Relaxed structures: Ca3InO

In Ca3InO, a fraction x of the Ca atoms was replaced by Mg. Every composition used one cell of 5 atoms with 3 of these sites, and the atoms and the lattice relaxed.

Ca3InO (Pm-3m), relaxed in LDA (GPAW):
{"group": "Pm-3m", "cell": {"a": 4.754}, "sites": [["Ca", "3c", 0, 0.5, 0.5], ["In", "1a", 0, 0, 0], ["O", "1b", 0.5, 0.5, 0.5]]}

Ca3InO (Pm-3m), relaxed in mBEEF (VASP):
{"group": "Pm-3m", "cell": {"a": 4.916}, "sites": [["Ca", "3c", 0, 0.5, 0.5], ["In", "1a", 0, 0, 0], ["O", "1b", 0.5, 0.5, 0.5]]}

Ca3InO (Pm-3m), relaxed in r2SCAN+D3(BJ) (VASP):
{"group": "Pm-3m", "cell": {"a": 4.841}, "sites": [["Ca", "3c", 0, 0.5, 0.5], ["In", "1a", 0, 0, 0], ["O", "1b", 0.5, 0.5, 0.5]]}

Ca2MgInO (P4/mmm), relaxed in PBEsol (VASP):
{"group": "P4/mmm", "cell": {"a": 4.899, "c": 4.24}, "sites": [["Ca", "2e", 0, 0.5, 0.5], ["In", "1a", 0, 0, 0], ["Mg", "1c", 0.5, 0.5, 0], ["O", "1d", 0.5, 0.5, 0.5]]}

Ca2MgInO (P4/mmm), relaxed in LDA (GPAW):
{"group": "P4/mmm", "cell": {"a": 4.825, "c": 4.186}, "sites": [["Ca", "2e", 0, 0.5, 0.5], ["In", "1a", 0, 0, 0], ["Mg", "1c", 0.5, 0.5, 0], ["O", "1d", 0.5, 0.5, 0.5]]}

Ca2MgInO (P4/mmm), relaxed in mBEEF (VASP):
{"group": "P4/mmm", "cell": {"a": 5.023, "c": 4.215}, "sites": [["Ca", "2e", 0, 0.5, 0.5], ["In", "1a", 0, 0, 0], ["Mg", "1c", 0.5, 0.5, 0], ["O", "1d", 0.5, 0.5, 0.5]]}

Ca2MgInO (P4/mmm), relaxed in r2SCAN+D3(BJ) (VASP):
{"group": "P4/mmm", "cell": {"a": 4.922, "c": 4.21}, "sites": [["Ca", "2e", 0, 0.5, 0.5], ["In", "1a", 0, 0, 0], ["Mg", "1c", 0.5, 0.5, 0], ["O", "1d", 0.5, 0.5, 0.5]]}

CaMg2InO (P4/mmm), relaxed in PBEsol (VASP):
{"group": "P4/mmm", "cell": {"a": 4.418, "c": 4.71}, "sites": [["Ca", "1c", 0.5, 0.5, 0], ["In", "1a", 0, 0, 0], ["Mg", "2e", 0, 0.5, 0.5], ["O", "1d", 0.5, 0.5, 0.5]]}

CaMg2InO (P4/mmm), relaxed in LDA (GPAW):
{"group": "P4/mmm", "cell": {"a": 4.351, "c": 4.656}, "sites": [["Ca", "1c", 0.5, 0.5, 0], ["In", "1a", 0, 0, 0], ["Mg", "2e", 0, 0.5, 0.5], ["O", "1d", 0.5, 0.5, 0.5]]}

CaMg2InO (P4/mmm), relaxed in r2SCAN+D3(BJ) (VASP):
{"group": "P4/mmm", "cell": {"a": 4.378, "c": 4.745}, "sites": [["Ca", "1c", 0.5, 0.5, 0], ["In", "1a", 0, 0, 0], ["Mg", "2e", 0, 0.5, 0.5], ["O", "1d", 0.5, 0.5, 0.5]]}

Mg3InO (Pm-3m), relaxed in PBEsol (VASP):
{"group": "Pm-3m", "cell": {"a": 4.35}, "sites": [["In", "1a", 0, 0, 0], ["Mg", "3c", 0, 0.5, 0.5], ["O", "1b", 0.5, 0.5, 0.5]]}

Mg3InO (Pm-3m), relaxed in LDA (GPAW):
{"group": "Pm-3m", "cell": {"a": 4.292}, "sites": [["In", "1a", 0, 0, 0], ["Mg", "3c", 0, 0.5, 0.5], ["O", "1b", 0.5, 0.5, 0.5]]}

Mg3InO (Pm-3m), relaxed in mBEEF (VASP):
{"group": "Pm-3m", "cell": {"a": 4.343}, "sites": [["In", "1a", 0, 0, 0], ["Mg", "3c", 0, 0.5, 0.5], ["O", "1b", 0.5, 0.5, 0.5]]}

Mg3InO (Pm-3m), relaxed in r2SCAN+D3(BJ) (VASP):
{"group": "Pm-3m", "cell": {"a": 4.315}, "sites": [["In", "1a", 0, 0, 0], ["Mg", "3c", 0, 0.5, 0.5], ["O", "1b", 0.5, 0.5, 0.5]]}
